Relaxed structures: Ama2 Sr2SnS4(010) on I-42d CuGaS2(110)

1 cell of Sr2SnS4(010) on 2 of CuGaS2(110), with [001] along [1-10]; the film is strained by +4.7% and +3.1% in the plane and −2.9% along its normal. The learned potential PET-MAD placed the film on the substrate, for up to three pairs of terminations. DFT then relaxed up to 6 Å on each side of the interface, with the rest of the substrate held and the rest of the film rigid, and the same atoms of each slab alone.

The interface (24 Cu, 24 Ga, 80 S, 8 Sn and 16 Sr atoms), relaxed in r2SCAN+rVV10:
152
Lattice="4.3727 6.0972 0 -8.5019 6.0972 0 0 0 56" pbc="T T F"
S -3.189 2.337 6.995
S -5.254 8.434 6.995
S -7.486 5.406 7.319
S -1.048 5.406 7.319
Cu -1.369 3.237 7.848
Ga -5.573 6.471 7.839
Ga 0.864 6.471 7.839
Cu -3.434 9.334 7.848
Cu -6.149 8.968 9.016
Cu 0.289 8.968 9.016
S 0.088 2.283 9.227
S -4.242 5.25 9.194
S 2.195 5.25 9.194
Ga -2.126 6.092 9.191
Ga 4.312 6.092 9.191
S -1.976 8.38 9.227
S -3.174 2.287 11.06
Ga -1.013 3.061 11.07
S -7.455 5.346 11.078
S -1.018 5.346 11.078
Cu -5.294 6.093 11.056
Cu 1.143 6.093 11.056
S -5.239 8.384 11.06
Ga -3.078 9.158 11.07
Cu 0 0 12.947
S 0.029 2.285 12.948
Ga -4.251 3.049 12.947
Ga 2.186 3.049 12.947
S -4.22 5.337 12.945
S 2.218 5.337 12.945
Cu -2.065 6.097 12.947
S -2.035 8.382 12.948
S -3.187 2.288 14.824
Cu -1.032 3.049 14.822
S -1.003 5.334 14.821
Ga -5.283 6.097 14.822
Ga 1.154 6.097 14.822
S -5.252 8.385 14.824
Cu -3.097 9.146 14.822
S -3.067 11.431 14.821
Ga 0 0 16.698
S 0.031 2.288 16.696
Cu -4.251 3.049 16.698
Cu 2.186 3.049 16.698
S -4.221 5.334 16.7
S 2.216 5.334 16.7
Ga -2.065 6.097 16.698
S -2.033 8.385 16.696
Ga -1.032 3.049 18.574
S -7.438 5.337 18.576
S -1.001 5.337 18.576
Cu -5.283 6.097 18.574
Cu 1.154 6.097 18.574
S -5.254 8.382 18.572
S 1.183 8.382 18.572
Ga -3.097 9.146 18.574
Cu 0 0 20.45
Ga -4.251 3.049 20.45
Ga 2.186 3.049 20.45
S -4.22 5.337 20.448
S 2.218 5.337 20.448
Cu -2.065 6.097 20.45
S 0.029 2.285 20.451
S -2.035 8.382 20.451
S -3.187 2.288 22.327
Cu -1.032 3.049 22.325
S -1.003 5.334 22.324
Ga -5.283 6.097 22.325
Ga 1.154 6.097 22.325
S -5.252 8.385 22.327
Cu -3.097 9.146 22.325
S -3.067 11.431 22.324
S -2.032 8.384 24.145
Ga 0 0.038 24.165
S 0.017 2.31 24.192
Cu 2.18 3.052 24.226
S -4.199 5.333 24.223
S 2.228 5.344 24.232
Ga -2.039 6.098 24.198
Cu 0.13 9.137 24.237
Ga -3.236 9.182 25.916
S -7.352 5.349 25.991
S -0.87 5.31 26.034
Ga -1.077 3.029 26.078
S 1.155 8.351 26.138
Cu -5.106 6.06 26.216
S -5.345 8.359 26.16
Cu 1.366 6.052 26.284
Cu -2.496 6.135 27.278
Cu 3.945 6.185 27.288
S -2.1 8.375 27.677
S -0.072 2.26 27.97
Ga 0.046 9.169 27.995
Ga 2.089 3.092 28.074
S -4.29 5.298 28.216
S 2.208 5.308 28.3
S 0.209 7.841 29.918
Sr -3.087 7.421 30.135
S -5.968 8.049 30.098
Sr -0.094 0.272 30.441
Sn -3.233 2.971 31.754
S -3.128 9.856 31.792
S -0.851 2.714 31.918
S -3.591 5.324 32.01
Sn -5.455 9.338 32.186
S 2.136 5.43 32.326
Sr -0.705 5.452 32.935
S 0.15 8.148 33.749
S -6.26 7.785 33.812
Sr -5.472 4.77 34.338
Sr -1.248 1.328 34.571
S -2.224 4.446 35.219
S -3.946 11.027 35.223
Sr -5.485 8.841 36.464
Sn -1.185 5.898 36.823
S 1.235 5.892 36.85
S -1.955 8.192 36.855
S 0.113 2.092 37.303
Sn -7.623 5.897 37.333
S -5.206 5.888 37.309
Sr -3.423 2.75 37.69
S -1.88 4.931 38.935
S -4.29 10.54 38.936
Sr 1.018 4.479 39.582
Sr -3.235 7.529 39.586
S -0.038 7.495 40.23
S -6.132 7.979 40.234
Sr -7.672 5.793 41.475
Sn -3.371 2.85 41.834
S -0.951 2.844 41.861
S -4.141 5.144 41.866
S 2.3 5.141 42.314
Sn -5.437 8.946 42.344
S -3.02 8.936 42.319
Sr -1.237 5.798 42.701
S -6.476 7.492 43.947
S 0.307 7.979 43.946
Sr -5.619 4.364 44.481
Sr -1.156 1.473 44.647
S -4.115 10.986 45.201
S -2.127 4.524 45.277
Sr -4.985 8.397 46.456
S -2.011 8.289 46.726
Sn -1.228 6.062 46.923
S 1.189 6.351 47.016
S -5.321 5.57 47.285
S 0.379 1.937 47.356
Sn -7.739 5.635 47.38
Sr -3.592 3.191 47.544
Sr 1.073 4.255 48.947
S -4.527 10.297 48.883
S -1.731 4.979 49.023

The strained slab of Ama2 Sr2SnS4(010) alone (32 S, 8 Sn and 16 Sr atoms), relaxed in r2SCAN+rVV10:
56
Lattice="4.3727 6.0972 0 -8.5019 6.0972 0 0 0 32" pbc="T T F"
Sr -3.195 7.301 6.608
S -5.996 8.049 6.553
S -0.287 7.253 6.682
Sr -7.846 6.236 8.009
Sn -3.504 2.581 8.201
S -3.894 4.981 8.213
S -1.086 2.521 8.281
S -3.068 9.402 8.548
Sn -5.486 9.12 8.652
S 2.232 5.252 8.848
Sr -0.754 5.352 9.106
S -6.386 7.575 10.293
S 0.123 7.933 10.378
Sr -5.413 4.531 10.931
Sr -1.376 1.312 11.097
S -2.234 4.441 11.636
S -3.955 11.023 11.639
Sr -5.495 8.836 12.881
Sn -1.194 5.894 13.24
S 1.226 5.887 13.267
S -1.964 8.187 13.272
S 0.104 2.088 13.719
Sn -7.633 5.892 13.75
S -5.216 5.883 13.725
Sr -3.433 2.745 14.107
S -1.889 4.926 15.352
S -4.299 10.535 15.353
Sr 1.009 4.474 15.998
Sr -3.244 7.524 16.003
S -0.047 7.49 16.647
S -6.142 7.974 16.651
Sr -7.681 5.788 17.892
Sn -3.38 2.845 18.251
S -0.961 2.839 18.278
S -4.151 5.139 18.283
S 2.291 5.136 18.73
S -3.029 8.931 18.736
Sn -5.446 8.941 18.761
Sr -1.247 5.793 19.118
S -6.485 7.487 20.364
S 0.297 7.974 20.363
Sr -5.628 4.359 20.898
Sr -1.165 1.469 21.064
S -4.124 10.982 21.618
S -2.137 4.519 21.694
Sr -4.995 8.392 22.872
S -2.021 8.284 23.143
Sn -1.238 6.058 23.34
S 1.18 6.346 23.432
S -5.331 5.565 23.702
S 0.37 1.932 23.773
Sn -7.748 5.63 23.797
Sr -3.601 3.186 23.961
S -4.536 10.292 25.3
Sr 1.063 4.25 25.363
S -1.74 4.974 25.44
